Relaxed surfaces of ZnBePo2 (I-42d)

Miller indices refer to the conventional cell with roughly a = 6.1 Å, c = 12.1 Å. A slab's termination, or an adsorbate's site, needn't be the most stable one. Unless it was free, the lattice is the bulk crystal's, which may come from another functional.

A (110) slab (6 Be, 12 Po and 6 Zn atoms), relaxed in r2SCAN:
24
Lattice="7.4399 0 0 -2.4224 7.0345 0 0 0 25.3201" pbc="T T F"
Po -1.264 6.055 6.946
Po 3.748 2.798 7.181
Zn 3.405 0.204 7.809
Be 5.957 3.752 7.822
Po 0.151 2.657 9.322
Be 2.588 3.462 9.342
Zn -2.31 6.944 9.297
Po 2.568 6.01 9.586
Po 3.737 2.499 11.441
Zn -1.146 3.458 11.612
Po -1.058 6.196 11.637
Be 1.376 6.982 11.629
Zn 2.574 3.458 13.708
Po 2.661 6.196 13.683
Be -2.344 6.982 13.691
Po 0.017 2.499 13.879
Po -1.152 6.01 15.734
Po 3.871 2.657 15.998
Be -1.132 3.462 15.979
Zn 1.41 6.944 16.023
Zn 7.125 0.204 17.511
Be 2.237 3.752 17.499
Po 0.028 2.798 18.139
Po 2.456 6.055 18.374

A (102) slab (10 Be, 20 Po and 10 Zn atoms), relaxed in r2SCAN:
40
Lattice="6.1098 0 0 0 17.2067 0 0 0 23.1215" pbc="T T F"
Po 4.601 2.336 6.962
Po 4.717 6.453 7.074
Po 4.376 15.055 7.086
Po 4.494 10.569 7.204
Zn 5.741 0.052 7.766
Be 5.773 4.344 7.818
Zn 5.741 12.861 7.806
Be 5.775 8.551 7.864
Zn 3.232 2.154 9.317
Be 3.189 15.036 9.321
Zn 3.211 6.434 9.354
Po 1.626 8.672 9.351
Be 3.158 10.718 9.357
Po 1.797 12.881 9.381
Po 1.504 4.289 9.462
Po 1.673 17.101 9.492
Po 4.67 15.139 11.433
Zn 0.09 12.87 11.517
Be 0.124 17.177 11.519
Po 4.835 2.114 11.561
Be 0.124 4.257 11.602
Zn 0.09 8.564 11.605
Po 4.496 10.717 11.561
Po 4.67 6.294 11.689
Po 1.673 4.333 13.629
Po 1.797 8.552 13.741
Po 1.504 17.145 13.659
Zn 3.232 2.073 13.805
Be 3.189 6.398 13.801
Be 3.158 10.716 13.764
Po 1.626 12.762 13.77
Zn 3.211 14.999 13.768
Zn 5.741 8.572 15.316
Be 5.775 12.883 15.257
Be 5.773 17.09 15.304
Zn 5.741 4.175 15.356
Po 4.494 10.865 15.917
Po 4.376 6.379 16.036
Po 4.717 14.981 16.047
Po 4.601 1.891 16.16

A (001) slab (6 Be, 12 Po and 6 Zn atoms), relaxed in r2SCAN with the first 14 atoms held:
24
Lattice="6.1098 0 0 0 6.1098 0 0 0 32.4711" pbc="T T F"
Po 1.372 1.527 11.693
Po 4.738 4.582 11.693
Zn 3.055 0 13.207
Be 0 3.055 13.207
Po 4.582 1.683 14.721
Po 1.527 4.427 14.721
Zn 0 0 16.236
Be 3.055 3.055 16.236
Po 1.683 1.527 17.75
Po 4.427 4.582 17.75
Be 3.055 0 19.264
Zn 0 3.055 19.264
Po 4.582 1.372 20.778
Po 1.527 4.738 20.778
Zn 0 3.055 8.48
Po 4.428 1.184 8.576
Po 1.682 4.926 8.576
Zn 3.055 3.055 10.136
Be 0 0 10.167
Be 0 0 22.302
Zn 3.055 3.055 22.325
Po 1.546 1.33 23.919
Be 0 3.055 23.867
Po 4.564 4.78 23.919

A (103) slab (16 Be, 32 Po and 16 Zn atoms), relaxed in r2SCAN with the first 22 atoms held:
64
Lattice="11.4023 0 0 3.2739 11.7729 0 0 0 27.7751" pbc="T T F"
Be 12.136 2.967 11.782
Be 13.773 8.853 11.782
Po 3.134 3.724 12.203
Po 4.771 9.61 12.203
Be 4.798 1.837 12.624
Be 6.435 7.723 12.624
Po 7.115 2.778 13.131
Po 8.752 8.664 13.131
Zn 8.862 0.706 13.466
Zn 10.499 6.593 13.466
Po 11.345 1.762 13.888
Po 12.982 7.649 13.888
Zn 3.161 5.463 14.309
Zn 4.798 11.349 14.309
Po 4.09 0.448 14.644
Po 5.727 6.334 14.644
Be 7.225 4.332 15.151
Be 8.862 10.219 15.151
Po 9.625 5.089 15.572
Po 11.262 10.976 15.572
Be 11.29 3.202 15.993
Be 12.927 9.089 15.993
Po 12.908 10.906 6.919
Po 4.351 3.768 7.708
Po 5.88 9.552 7.77
Zn 3.209 9.307 8.003
Zn 2.274 2.559 8.542
Po 8.104 2.476 8.57
Po 9.701 8.372 8.61
Be 5.735 2.081 8.937
Be 9.335 0.305 9
Be 7.293 7.933 8.985
Po 2.244 7.325 9.714
Po 0.458 1.32 9.839
Be 11.194 6.815 9.775
Zn 5.621 11.052 10.02
Zn 3.971 5.221 10.064
Po 4.852 0.383 10.531
Po 6.471 6.23 10.57
Zn 8.034 3.955 10.828
Zn 9.742 9.909 10.871
Po 10.582 4.945 11.277
Po 12.269 10.87 11.26
Po 2.243 4.08 16.491
Po 3.851 10.051 16.52
Zn 5.512 7.918 16.888
Zn 3.926 1.917 16.961
Po 6.441 3.078 17.221
Po 8.05 8.993 17.227
Zn 9.634 6.815 17.703
Zn 8.065 0.867 17.761
Po 10.719 1.669 17.967
Be 2.624 6.01 17.979
Po 12.21 7.713 18.055
Be 6.489 5.003 18.772
Be 8.31 10.859 18.849
Be 4.288 11.195 18.797
Po 3.183 0.652 19.215
Zn 9.688 3.656 19.195
Po 4.682 6.61 19.155
Zn 12.509 9.89 19.771
Po 8.518 5.756 20.04
Po 10.374 11.499 20.027
Po 3.39 10.365 20.864
